Relaxed point defects in Li3NbO4 (I-43m)

Each is one defect in a periodic cell, named by the atoms that it adds and removes. Nearby atoms may have rearranged, and its site needn't be the most stable one. Unless it was free, the lattice is the bulk crystal's, which may come from another functional.

One O vacancy (Li48Nb16O63, charge +2), loosely relaxed in r2SCAN:
127
Lattice="-8.396 -8.396 0 -8.396 0 -8.396 0 -8.396 -8.396" pbc="T T T"
O -15.826 -15.826 -15.815
O -9.364 -9.366 -15.832
O -11.561 -11.561 -15.659
O -13.649 -13.649 -15.627
Nb -11.401 -11.401 -13.773
Li -7.357 -7.359 -13.827
Nb -13.78 -13.781 -13.735
O -7.355 -9.407 -13.731
O -9.406 -7.357 -13.732
O -13.67 -15.675 -13.559
O -15.674 -13.671 -13.56
O -9.519 -11.553 -13.628
O -11.554 -9.519 -13.627
O -11.636 -13.56 -13.546
O -13.56 -11.637 -13.546
Li -9.398 -9.398 -13.526
Li -7.384 -9.626 -11.778
Li -9.626 -7.387 -11.778
O -11.515 -15.664 -11.551
O -9.507 -13.621 -11.556
O -13.547 -13.549 -11.601
O -11.612 -11.613 -11.625
Li -9.278 -11.611 -11.595
O -7.258 -11.567 -11.561
O -15.664 -11.516 -11.551
O -13.621 -9.507 -11.555
O -5.281 -9.52 -11.565
Li -11.613 -9.278 -11.593
O -11.567 -7.259 -11.561
O -9.52 -5.281 -11.565
O -9.325 -9.326 -11.474
Li -5.017 -7.553 -11.55
Li -7.553 -5.017 -11.549
Nb -11.384 -13.77 -11.41
Nb -13.77 -11.385 -11.409
Nb -9.562 -9.559 -9.602
O -5.358 -7.365 -9.561
O -7.364 -5.36 -9.566
O -11.543 -13.622 -9.529
O -5.244 -11.566 -9.523
O -13.622 -11.545 -9.528
O -11.566 -5.243 -9.523
O -9.36 -15.836 -9.355
O -7.361 -13.735 -9.434
Li -9.402 -13.498 -9.42
Li -7.367 -11.778 -9.439
O -9.389 -11.426 -9.446
O -15.835 -9.359 -9.354
Li -13.498 -9.402 -9.419
O -11.426 -9.39 -9.446
Li -5.111 -9.416 -9.429
O -3.081 -9.438 -9.439
O -7.39 -9.259 -9.358
O -13.735 -7.361 -9.435
Li -11.778 -7.367 -9.439
O -9.258 -7.39 -9.362
Li -3.263 -7.385 -9.435
Li -5.182 -5.184 -9.38
Li -9.417 -5.111 -9.43
Li -7.385 -3.271 -9.435
O -9.438 -3.082 -9.439
Li -11.572 -11.572 -9.306
Nb -7.185 -7.184 -9.178
Li -5.179 -11.621 -7.506
O -9.283 -9.284 -7.466
Li -11.62 -5.178 -7.507
Li -3.192 -5.206 -7.527
Li -5.205 -3.193 -7.527
O -9.434 -13.73 -7.37
Li -7.372 -13.541 -7.39
Li -9.43 -11.768 -7.392
O -13.73 -9.435 -7.371
Li -11.767 -9.431 -7.393
O -5.346 -9.423 -7.368
Li -3.297 -9.434 -7.392
Li -13.541 -7.373 -7.388
O -3.077 -7.366 -7.366
O -9.423 -5.347 -7.368
Li -9.434 -3.297 -7.392
O -7.366 -3.079 -7.368
O -11.54 -11.541 -7.292
O -7.351 -11.528 -7.349
O -11.528 -7.351 -7.349
Li -4.986 -7.414 -7.276
O -7.33 -7.332 -7.306
O -5.254 -5.255 -7.295
Li -7.415 -4.989 -7.274
Nb -7.21 -9.687 -7.165
Nb -9.682 -7.211 -7.172
Nb -1.199 -7.212 -7.226
Nb -7.211 -1.201 -7.226
Nb -5.373 -5.374 -5.401
Nb -3.013 -3.013 -5.406
O -7.362 -9.447 -5.321
O -9.447 -7.363 -5.322
O -9.525 -11.559 -5.243
Li -7.526 -11.615 -5.163
O -11.559 -9.524 -5.243
Li -5.202 -9.274 -5.197
Li -11.615 -7.526 -5.162
Li -3.196 -7.498 -5.218
O -5.221 -7.261 -5.235
Li -9.273 -5.202 -5.197
O -7.26 -5.221 -5.236
O -3.234 -5.154 -5.171
Li -0.907 -5.231 -5.213
Li -7.496 -3.197 -5.218
O -5.155 -3.235 -5.171
Li -5.231 -0.907 -5.213
Li -7.373 -7.374 -5.067
Li -9.416 -9.418 -5.049
Li -7.387 -9.417 -3.284
Li -9.417 -7.388 -3.285
Li -5.217 -7.484 -3.192
Li -7.486 -5.217 -3.193
O -5.161 -5.16 -3.239
O -3.228 -3.228 -3.233
Li -0.936 -3.15 -3.186
Li -3.15 -0.936 -3.185
O -9.438 -9.439 -3.065
O -7.361 -7.362 -3.076
Nb -3.022 -5.365 -3.011
Nb -5.364 -3.021 -3.01
Nb -7.215 -7.215 -1.199
Nb -1.202 -1.205 -1.186
Li -5.229 -5.229 -0.889
Li -3.186 -3.186 -0.89

One O vacancy (Li48Nb16O63, charge +1, atomic moments summing to 0.6 μB), loosely relaxed in r2SCAN:
127
Lattice="-8.396 -8.396 0 -8.396 0 -8.396 0 -8.396 -8.396" pbc="T T T"
O -15.825 -15.826 -15.81
O -9.362 -9.362 -15.825
O -11.558 -11.559 -15.659
O -13.643 -13.643 -15.634
Nb -11.401 -11.402 -13.774
Li -7.362 -7.363 -13.775
Nb -13.777 -13.777 -13.747
O -7.354 -9.411 -13.722
O -9.41 -7.355 -13.721
O -13.66 -15.672 -13.576
O -15.671 -13.661 -13.576
O -9.519 -11.554 -13.629
O -11.554 -9.519 -13.628
O -11.633 -13.559 -13.548
O -13.558 -11.633 -13.548
Li -9.397 -9.398 -13.496
Li -7.381 -9.546 -11.706
Li -9.545 -7.382 -11.707
O -11.518 -15.664 -11.558
O -9.507 -13.621 -11.559
O -13.547 -13.548 -11.611
O -11.616 -11.616 -11.628
Li -9.281 -11.592 -11.579
O -7.261 -11.561 -11.56
O -15.663 -11.518 -11.558
O -13.62 -9.508 -11.559
O -5.255 -9.53 -11.563
Li -11.592 -9.281 -11.578
Li -5.045 -7.557 -11.568
O -11.56 -7.261 -11.56
O -9.529 -5.256 -11.564
Li -7.557 -5.046 -11.568
O -9.367 -9.367 -11.471
Nb -11.384 -13.772 -11.41
Nb -13.771 -11.385 -11.41
Nb -9.553 -9.554 -9.587
O -5.304 -7.365 -9.552
O -7.365 -5.305 -9.554
O -11.544 -13.622 -9.53
O -5.236 -11.567 -9.522
O -13.621 -11.545 -9.53
O -11.567 -5.237 -9.522
O -7.36 -13.728 -9.428
Li -9.403 -13.482 -9.413
Li -7.379 -11.728 -9.416
O -9.412 -11.441 -9.444
Li -13.482 -9.403 -9.413
O -11.44 -9.413 -9.444
Li -5.112 -9.422 -9.42
O -3.073 -9.437 -9.433
O -13.727 -7.36 -9.428
Li -11.728 -7.38 -9.416
Li -3.268 -7.387 -9.431
Nb -7.159 -7.16 -9.375
Li -5.175 -5.176 -9.363
Li -9.422 -5.113 -9.42
Li -7.387 -3.27 -9.431
O -9.437 -3.074 -9.433
O -9.357 -15.831 -9.348
Li -11.559 -11.56 -9.306
O -15.831 -9.357 -9.348
O -7.409 -9.346 -9.334
O -9.345 -7.409 -9.334
Li -5.196 -11.601 -7.497
Li -11.601 -5.196 -7.498
Li -3.191 -5.207 -7.526
Li -5.207 -3.192 -7.526
O -9.435 -13.727 -7.365
Li -7.377 -13.509 -7.384
Li -9.422 -11.726 -7.393
O -13.726 -9.436 -7.365
Li -11.725 -9.423 -7.393
O -5.339 -9.426 -7.363
Li -3.309 -9.426 -7.39
O -9.347 -9.347 -7.431
Li -13.509 -7.377 -7.383
O -7.427 -7.429 -7.391
O -3.078 -7.363 -7.362
O -9.426 -5.339 -7.363
Li -9.425 -3.309 -7.39
O -7.363 -3.079 -7.363
O -11.554 -11.554 -7.282
O -7.357 -11.506 -7.342
O -11.506 -7.357 -7.342
Li -5.03 -7.41 -7.31
O -5.253 -5.253 -7.291
Li -7.41 -5.031 -7.309
Nb -7.217 -9.637 -7.2
Nb -9.636 -7.218 -7.2
Nb -1.202 -7.209 -7.217
Nb -7.209 -1.203 -7.217
Nb -5.379 -5.38 -5.397
Nb -3.019 -3.019 -5.399
O -7.365 -9.443 -5.324
O -9.443 -7.365 -5.324
O -9.53 -11.564 -5.235
Li -7.522 -11.589 -5.191
O -11.564 -9.531 -5.234
Li -5.215 -9.283 -5.211
Li -11.589 -7.523 -5.191
Li -3.191 -7.503 -5.207
O -5.229 -7.266 -5.243
Li -9.282 -5.216 -5.211
O -7.265 -5.23 -5.243
O -3.239 -5.162 -5.167
Li -0.905 -5.224 -5.21
Li -7.502 -3.192 -5.207
O -5.162 -3.239 -5.167
Li -5.224 -0.906 -5.21
Li -9.412 -9.413 -5.082
Li -7.387 -7.388 -5.094
Li -7.389 -9.411 -3.307
Li -9.411 -7.39 -3.307
Li -5.216 -7.491 -3.192
Li -7.491 -5.216 -3.192
O -5.167 -5.167 -3.238
O -3.229 -3.23 -3.232
Li -0.93 -3.155 -3.187
Li -3.154 -0.931 -3.186
O -9.437 -9.437 -3.065
O -7.359 -7.359 -3.075
Nb -3.029 -5.37 -3.01
Nb -5.37 -3.03 -3.01
Nb -7.212 -7.212 -1.197
Nb -1.191 -1.192 -1.181
Li -5.221 -5.222 -0.883
Li -3.186 -3.186 -0.886

One Li vacancy (Li47Nb16O64, charge -1), loosely relaxed in r2SCAN:
127
Lattice="-8.396 -8.396 0 -8.396 0 -8.396 0 -8.396 -8.396" pbc="T T T"
O -15.842 -15.842 -15.887
O -9.364 -9.362 -15.835
O -13.642 -13.643 -15.658
O -11.559 -11.561 -15.673
Nb -13.839 -13.833 -13.768
Nb -11.418 -11.419 -13.786
O -7.367 -9.543 -13.72
O -9.539 -7.366 -13.72
O -13.542 -15.673 -13.643
O -11.637 -13.552 -13.555
O -15.671 -13.543 -13.64
O -13.549 -11.633 -13.555
O -9.531 -11.569 -13.631
O -11.564 -9.533 -13.631
Li -9.396 -9.392 -13.482
Li -7.366 -9.312 -11.784
Li -9.31 -7.369 -11.782
O -11.553 -15.666 -11.553
O -13.566 -13.567 -11.638
O -9.523 -13.631 -11.562
O -15.663 -11.554 -11.552
O -11.625 -11.628 -11.626
Li -9.288 -11.572 -11.587
O -7.269 -11.57 -11.55
O -13.627 -9.525 -11.564
O -5.237 -9.521 -11.56
Li -11.573 -9.289 -11.586
Li -5.256 -7.5 -11.614
O -11.567 -7.272 -11.551
Li -7.493 -5.253 -11.608
O -9.519 -5.24 -11.56
O -9.418 -9.421 -11.47
Nb -11.408 -13.784 -11.421
Nb -13.781 -11.408 -11.422
O -7.344 -7.349 -11.4
Nb -9.575 -9.578 -9.591
Nb -7.187 -7.19 -9.552
O -11.556 -13.62 -9.533
O -13.618 -11.557 -9.534
O -5.235 -11.562 -9.528
O -11.56 -5.238 -9.528
O -9.366 -15.841 -9.393
O -7.362 -13.729 -9.442
Li -9.411 -13.498 -9.41
Li -7.383 -11.706 -9.413
O -9.426 -11.458 -9.434
O -15.836 -9.365 -9.394
Li -13.496 -9.414 -9.409
O -11.456 -9.428 -9.433
Li -5.082 -9.403 -9.411
O -3.069 -9.438 -9.438
O -13.726 -7.366 -9.444
Li -11.706 -7.385 -9.411
O -5.308 -7.355 -9.406
Li -3.286 -7.38 -9.408
O -7.353 -5.308 -9.408
Li -9.401 -5.084 -9.41
Li -7.378 -3.285 -9.408
O -9.437 -3.071 -9.439
Li -11.575 -11.577 -9.301
O -7.432 -9.353 -9.335
O -9.351 -7.435 -9.335
Li -5.2 -5.202 -9.286
Li -5.215 -11.601 -7.495
Li -11.6 -5.218 -7.495
Li -3.17 -5.225 -7.513
Li -5.223 -3.171 -7.512
O -9.422 -13.724 -7.36
Li -7.379 -13.486 -7.378
Li -9.406 -11.706 -7.383
O -7.359 -11.464 -7.368
O -13.723 -9.426 -7.357
Li -11.704 -9.409 -7.383
O -9.36 -9.361 -7.427
O -5.321 -9.436 -7.354
Li -3.289 -9.405 -7.389
Li -13.493 -7.383 -7.373
O -11.463 -7.362 -7.367
O -7.433 -7.435 -7.398
Li -5.058 -7.386 -7.381
O -3.053 -7.359 -7.388
O -9.434 -5.323 -7.355
Li -7.384 -5.06 -7.382
Li -9.404 -3.293 -7.389
O -7.358 -3.057 -7.389
O -11.557 -11.56 -7.269
O -5.229 -5.229 -7.267
Nb -7.202 -9.584 -7.202
Nb -9.582 -7.205 -7.202
Nb -1.158 -7.21 -7.175
Nb -7.214 -1.157 -7.176
Nb -5.389 -5.39 -5.386
Nb -3.01 -3.017 -5.385
O -7.361 -9.441 -5.319
O -9.439 -7.363 -5.319
O -9.527 -11.559 -5.234
Li -7.502 -11.573 -5.209
O -11.559 -9.531 -5.235
Li -5.205 -9.299 -5.212
Li -11.571 -7.505 -5.209
Li -3.181 -7.513 -5.228
O -5.229 -7.273 -5.239
Li -9.298 -5.208 -5.211
O -7.272 -5.232 -5.238
O -3.245 -5.164 -5.159
Li -0.846 -5.235 -5.211
Li -7.513 -3.184 -5.226
O -5.161 -3.244 -5.16
Li -5.225 -0.856 -5.222
Li -9.41 -9.413 -5.095
Li -7.387 -7.389 -5.102
Li -7.384 -9.413 -3.297
Li -9.41 -7.386 -3.297
Li -5.214 -7.507 -3.189
Li -7.507 -5.216 -3.188
O -5.165 -5.168 -3.239
O -3.238 -3.238 -3.237
Li -0.888 -3.194 -3.184
Li -3.193 -0.889 -3.184
O -9.44 -9.441 -3.087
O -7.359 -7.362 -3.09
Nb -3.009 -5.394 -3.016
Nb -5.393 -3.013 -3.016
Nb -7.216 -7.217 -1.197
Nb -1.181 -1.187 -1.206
Li -5.217 -5.219 -0.888
Li -3.18 -3.182 -0.9

One interstitial O atom (Li48Nb16O65, charge -2), loosely relaxed in r2SCAN:
129
Lattice="-8.396 -8.396 0 -8.396 0 -8.396 0 -8.396 -8.396" pbc="T T T"
O -15.778 -15.779 -15.978
O -9.409 -9.409 -15.982
O -13.63 -13.629 -15.69
O -11.559 -11.558 -15.691
O -8.398 -8.401 -14.083
Nb -13.762 -13.764 -13.81
Nb -11.426 -11.427 -13.811
O -13.637 -15.646 -13.609
O -15.645 -13.636 -13.609
O -11.634 -13.554 -13.571
O -13.555 -11.635 -13.572
O -9.543 -11.552 -13.608
O -6.837 -9.951 -13.573
O -11.552 -9.543 -13.608
O -9.949 -6.839 -13.571
Li -9.562 -9.559 -13.309
Li -7.237 -7.234 -13.313
Li -7.376 -9.416 -11.776
Li -9.416 -7.376 -11.771
O -11.561 -15.652 -11.586
O -9.537 -13.627 -11.586
O -13.55 -13.55 -11.634
O -15.651 -11.562 -11.585
O -11.638 -11.64 -11.632
O -13.626 -9.538 -11.586
Li -9.277 -11.621 -11.536
O -7.28 -11.608 -11.493
O -5.182 -9.512 -11.493
Li -11.621 -9.278 -11.535
Li -5.172 -7.516 -11.537
O -11.607 -7.28 -11.493
O -9.512 -5.183 -11.492
Li -7.515 -5.172 -11.536
Nb -11.412 -13.779 -11.388
Nb -13.776 -11.412 -11.388
O -9.439 -9.44 -11.435
O -7.352 -7.352 -11.436
O -5.221 -11.573 -9.565
Nb -9.595 -9.597 -9.551
O -11.573 -5.221 -9.564
O -9.364 -15.823 -9.466
O -7.361 -13.735 -9.496
O -11.552 -13.638 -9.51
O -13.637 -11.553 -9.511
O -15.823 -9.364 -9.467
O -3.058 -9.432 -9.496
O -13.734 -7.361 -9.496
Nb -7.195 -7.198 -9.549
O -9.432 -3.059 -9.496
Li -7.379 -11.76 -9.445
O -9.442 -11.478 -9.418
O -11.477 -9.442 -9.418
O -7.439 -9.356 -9.351
Li -5.033 -9.414 -9.445
Li -11.76 -7.379 -9.444
O -9.355 -7.439 -9.35
O -5.315 -7.352 -9.418
O -7.352 -5.316 -9.417
Li -9.413 -5.033 -9.444
Li -9.394 -13.626 -9.346
Li -13.625 -9.394 -9.347
Li -3.167 -7.398 -9.347
Li -7.398 -3.168 -9.348
Li -11.592 -11.593 -9.247
Li -5.201 -5.201 -9.246
Li -5.202 -11.592 -7.589
Li -11.592 -5.203 -7.588
Li -7.39 -13.577 -7.464
Li -3.215 -9.403 -7.464
Li -13.577 -7.39 -7.464
Li -3.101 -5.294 -7.469
Li -9.404 -3.215 -7.464
Li -5.294 -3.102 -7.47
O -9.363 -13.769 -7.362
Li -9.384 -11.787 -7.391
O -7.343 -11.48 -7.382
O -13.768 -9.363 -7.363
Li -11.786 -9.384 -7.391
O -9.355 -9.355 -7.431
O -5.312 -9.449 -7.383
O -7.437 -7.437 -7.429
Li -5.006 -7.409 -7.39
O -3.023 -7.43 -7.361
O -11.479 -7.343 -7.382
O -9.449 -5.313 -7.383
Li -7.408 -5.006 -7.39
O -7.43 -3.024 -7.362
O -11.557 -11.558 -7.279
O -5.234 -5.235 -7.279
Nb -7.195 -9.595 -7.235
Nb -9.596 -7.194 -7.232
Nb -1.113 -7.282 -6.948
Nb -7.281 -1.117 -6.95
O -7.347 -9.446 -5.352
O -9.445 -7.348 -5.351
Nb -5.389 -5.388 -5.402
Nb -3.01 -3.008 -5.401
O -9.512 -11.559 -5.255
O -11.558 -9.512 -5.255
O -5.235 -7.282 -5.253
O -7.282 -5.236 -5.254
Li -7.491 -11.569 -5.22
Li -5.221 -9.3 -5.22
Li -11.568 -7.491 -5.221
Li -3.284 -7.525 -5.24
Li -9.3 -5.222 -5.221
O -3.306 -5.092 -5.161
Li -0.866 -5.109 -5.245
Li -7.526 -3.286 -5.24
O -5.09 -3.308 -5.163
Li -5.108 -0.866 -5.246
Li -9.406 -9.407 -5.123
Li -7.385 -7.386 -5.121
Li -7.393 -9.398 -3.317
Li -9.397 -7.394 -3.316
O -9.432 -9.433 -3.157
Li -5.238 -7.486 -3.182
O -7.357 -7.358 -3.154
Li -7.486 -5.239 -3.182
O -5.17 -5.172 -3.241
O -3.223 -3.227 -3.241
Li -0.908 -3.159 -3.184
Li -3.158 -0.909 -3.184
Nb -2.994 -5.403 -3.056
Nb -5.4 -2.994 -3.059
Nb -7.247 -7.246 -1.236
Nb -1.149 -1.15 -1.24
Li -5.239 -5.24 -1.004
Li -3.158 -3.158 -1.003

One interstitial O atom (Li48Nb16O65, charge -1, atomic moments summing to 0.9 μB), loosely relaxed in r2SCAN:
129
Lattice="-8.396 -8.396 0 -8.396 0 -8.396 0 -8.396 -8.396" pbc="T T T"
O -15.798 -15.795 -15.966
O -9.392 -9.389 -15.968
O -13.633 -13.632 -15.692
O -11.555 -11.555 -15.692
O -8.379 -8.414 -13.96
Nb -13.761 -13.76 -13.809
Nb -11.428 -11.428 -13.808
O -13.637 -15.646 -13.615
O -15.646 -13.637 -13.615
O -11.634 -13.554 -13.576
O -13.555 -11.634 -13.576
O -9.542 -11.552 -13.615
O -6.922 -9.871 -13.601
O -11.552 -9.542 -13.614
O -9.86 -6.932 -13.602
Li -9.582 -9.581 -13.285
Li -7.212 -7.211 -13.286
Li -7.383 -9.409 -11.717
Li -9.408 -7.384 -11.716
O -11.559 -15.655 -11.581
O -9.534 -13.629 -11.582
O -13.549 -13.549 -11.635
O -15.654 -11.56 -11.581
O -11.639 -11.639 -11.634
O -13.628 -9.534 -11.582
Li -9.285 -11.617 -11.532
O -7.275 -11.596 -11.509
O -5.196 -9.517 -11.511
Li -11.617 -9.285 -11.532
Li -5.175 -7.508 -11.532
O -11.595 -7.276 -11.509
O -9.517 -5.196 -11.511
Li -7.508 -5.176 -11.532
Nb -11.41 -13.778 -11.393
Nb -13.778 -11.411 -11.392
O -9.442 -9.443 -11.424
O -7.348 -7.349 -11.424
O -5.222 -11.571 -9.55
O -11.571 -5.222 -9.551
O -7.36 -13.733 -9.491
O -11.552 -13.637 -9.515
O -13.637 -11.553 -9.515
Nb -9.601 -9.601 -9.547
O -3.059 -9.432 -9.491
O -13.734 -7.36 -9.491
Nb -7.191 -7.192 -9.547
O -9.432 -3.058 -9.491
O -9.362 -15.826 -9.438
Li -9.4 -13.601 -9.376
Li -7.385 -11.746 -9.44
O -9.442 -11.483 -9.414
O -15.825 -9.363 -9.433
Li -13.6 -9.4 -9.377
O -11.483 -9.442 -9.414
Li -5.046 -9.408 -9.44
Li -11.746 -7.385 -9.439
O -5.31 -7.351 -9.413
Li -3.192 -7.392 -9.376
O -7.351 -5.31 -9.413
Li -9.408 -5.046 -9.44
Li -7.392 -3.193 -9.377
Li -11.592 -11.592 -9.255
O -7.439 -9.354 -9.348
O -9.354 -7.439 -9.349
Li -5.2 -5.201 -9.254
Li -5.203 -11.59 -7.576
Li -11.59 -5.203 -7.576
Li -7.378 -13.551 -7.455
Li -3.241 -9.414 -7.455
Li -13.551 -7.377 -7.455
Li -3.121 -5.275 -7.482
Li -9.415 -3.241 -7.455
Li -5.274 -3.122 -7.483
O -9.377 -13.784 -7.379
Li -9.39 -11.77 -7.391
O -7.347 -11.483 -7.378
O -13.783 -9.377 -7.379
Li -11.769 -9.39 -7.391
O -9.355 -9.355 -7.426
O -5.309 -9.444 -7.379
O -7.437 -7.437 -7.425
Li -5.022 -7.402 -7.391
O -3.008 -7.414 -7.378
O -11.483 -7.347 -7.378
O -9.444 -5.309 -7.38
Li -7.402 -5.023 -7.391
O -7.415 -3.009 -7.378
O -11.561 -11.561 -7.277
O -5.23 -5.23 -7.277
Nb -7.189 -9.604 -7.232
Nb -9.603 -7.189 -7.233
Nb -7.281 -1.115 -7.053
Nb -1.115 -7.281 -7.039
O -7.347 -9.447 -5.354
O -9.446 -7.348 -5.354
Nb -5.381 -5.382 -5.397
Nb -3.015 -3.016 -5.397
O -9.517 -11.564 -5.259
O -11.562 -9.517 -5.259
O -5.23 -7.277 -5.258
O -7.277 -5.232 -5.258
Li -7.488 -11.571 -5.221
Li -5.221 -9.304 -5.221
Li -11.57 -7.488 -5.221
Li -3.27 -7.53 -5.228
Li -9.304 -5.222 -5.221
O -3.277 -5.121 -5.162
Li -0.866 -5.126 -5.23
Li -7.533 -3.274 -5.228
O -5.124 -3.274 -5.163
Li -5.122 -0.862 -5.231
Li -9.403 -9.404 -5.135
Li -7.389 -7.39 -5.134
Li -7.384 -9.408 -3.338
Li -9.407 -7.384 -3.338
O -9.429 -9.429 -3.155
Li -5.224 -7.494 -3.193
O -7.361 -7.362 -3.153
Li -7.494 -5.224 -3.194
O -5.167 -5.167 -3.243
O -3.229 -3.229 -3.243
Li -0.902 -3.172 -3.194
Li -3.172 -0.902 -3.194
Nb -3 -5.396 -3.039
Nb -5.395 -3.001 -3.038
Nb -7.236 -7.235 -1.253
Nb -1.161 -1.16 -1.254
Li -5.234 -5.235 -0.979
Li -3.162 -3.162 -0.979

One interstitial Nb atom (Li48Nb17O64, charge +5), loosely relaxed in r2SCAN:
129
Lattice="-8.396 -8.396 0 -8.396 0 -8.396 0 -8.396 -8.396" pbc="T T T"
O -15.84 -15.841 -15.844
O -13.629 -13.63 -15.688
O -11.549 -11.549 -15.74
O -9.383 -9.384 -15.686
Nb -11.606 -11.608 -13.901
Nb -13.846 -13.848 -13.814
O -13.655 -15.703 -13.687
O -15.701 -13.655 -13.687
O -11.6 -13.568 -13.66
O -13.566 -11.602 -13.66
O -7.441 -9.445 -13.748
O -9.444 -7.444 -13.747
O -9.546 -11.445 -13.626
O -11.444 -9.549 -13.621
Nb -9.431 -9.434 -13.522
Li -7.349 -7.349 -13.493
O -13.56 -13.562 -11.727
O -11.728 -11.732 -11.745
O -11.565 -15.676 -11.592
O -9.531 -13.652 -11.605
Li -8.976 -11.854 -11.63
O -15.673 -11.568 -11.59
O -7.2 -11.545 -11.613
O -13.651 -9.535 -11.605
O -5.219 -9.504 -11.58
O -9.38 -9.386 -11.612
Li -11.863 -8.965 -11.642
Li -5.203 -7.514 -11.612
O -11.541 -7.196 -11.615
O -9.501 -5.218 -11.58
Li -7.513 -5.205 -11.612
Li -7.242 -9.399 -11.536
O -7.344 -7.345 -11.477
Li -9.399 -7.241 -11.539
Nb -11.416 -13.817 -11.404
Nb -13.814 -11.42 -11.404
Li -10.671 -10.653 -10.998
O -9.44 -11.373 -9.67
O -11.372 -9.427 -9.672
Nb -7.159 -7.16 -9.602
O -7.356 -13.696 -9.462
O -11.533 -13.628 -9.539
Li -9.385 -13.384 -9.501
Li -7.333 -11.653 -9.463
O -13.621 -11.536 -9.54
O -5.215 -11.539 -9.549
Li -13.381 -9.384 -9.503
Li -5.046 -9.399 -9.451
O -13.695 -7.353 -9.464
Li -11.65 -7.336 -9.465
O -11.536 -5.214 -9.548
O -3.052 -9.417 -9.445
O -7.423 -9.346 -9.403
O -9.344 -7.421 -9.402
Li -3.332 -7.396 -9.443
O -5.296 -7.341 -9.438
O -7.338 -5.297 -9.438
Li -9.397 -5.046 -9.449
Li -7.395 -3.333 -9.444
O -9.415 -3.053 -9.445
O -9.357 -15.842 -9.348
Nb -9.483 -9.483 -9.323
O -15.841 -9.356 -9.35
Li -5.198 -5.201 -9.26
Li -11.651 -11.663 -9.157
Li -5.261 -11.615 -7.603
Li -11.614 -5.262 -7.604
O -7.458 -7.46 -7.47
Li -3.195 -5.183 -7.476
Li -5.181 -3.196 -7.48
O -9.419 -13.665 -7.388
Li -7.35 -13.415 -7.431
O -7.361 -11.415 -7.418
O -13.664 -9.419 -7.391
O -9.399 -9.399 -7.419
O -5.252 -9.422 -7.354
Li -3.29 -9.378 -7.447
Li -13.414 -7.35 -7.433
O -11.413 -7.36 -7.417
Li -5.039 -7.339 -7.396
O -3.032 -7.328 -7.37
Nb -1.168 -7.117 -7.38
O -9.42 -5.252 -7.355
Li -7.338 -5.04 -7.397
Li -9.377 -3.29 -7.446
O -7.325 -3.033 -7.373
Nb -7.116 -1.169 -7.381
Li -9.368 -11.692 -7.304
O -11.521 -11.522 -7.296
Li -11.692 -9.367 -7.304
O -5.214 -5.216 -7.298
Nb -7.102 -9.549 -7.205
Nb -9.547 -7.102 -7.205
Nb -5.36 -5.36 -5.417
Nb -2.992 -2.992 -5.411
O -9.505 -11.537 -5.267
O -11.538 -9.505 -5.267
O -7.331 -9.413 -5.349
O -9.412 -7.332 -5.35
Li -3.199 -7.256 -5.274
O -5.21 -7.246 -5.267
O -7.246 -5.211 -5.269
Li -7.262 -3.202 -5.274
Li -7.521 -11.558 -5.243
Li -5.222 -9.217 -5.204
Li -11.558 -7.523 -5.243
Li -9.216 -5.217 -5.205
O -3.207 -5.148 -5.209
Li -0.902 -5.143 -5.203
O -5.149 -3.208 -5.209
Li -5.146 -0.904 -5.202
Li -9.397 -9.399 -5.113
Li -7.354 -7.354 -5.113
Li -7.351 -9.381 -3.365
Li -9.381 -7.355 -3.366
O -5.151 -5.153 -3.266
O -3.209 -3.209 -3.264
Li -5.255 -7.332 -3.223
Li -7.35 -5.254 -3.226
Li -0.869 -3.186 -3.236
Li -3.186 -0.873 -3.236
O -9.426 -9.427 -3.102
O -7.344 -7.344 -3.075
Nb -2.993 -5.321 -3.031
Nb -5.325 -2.996 -3.032
Nb -1.195 -1.196 -1.258
Nb -7.162 -7.162 -1.206
Li -5.178 -5.18 -0.932
Li -3.176 -3.175 -0.935
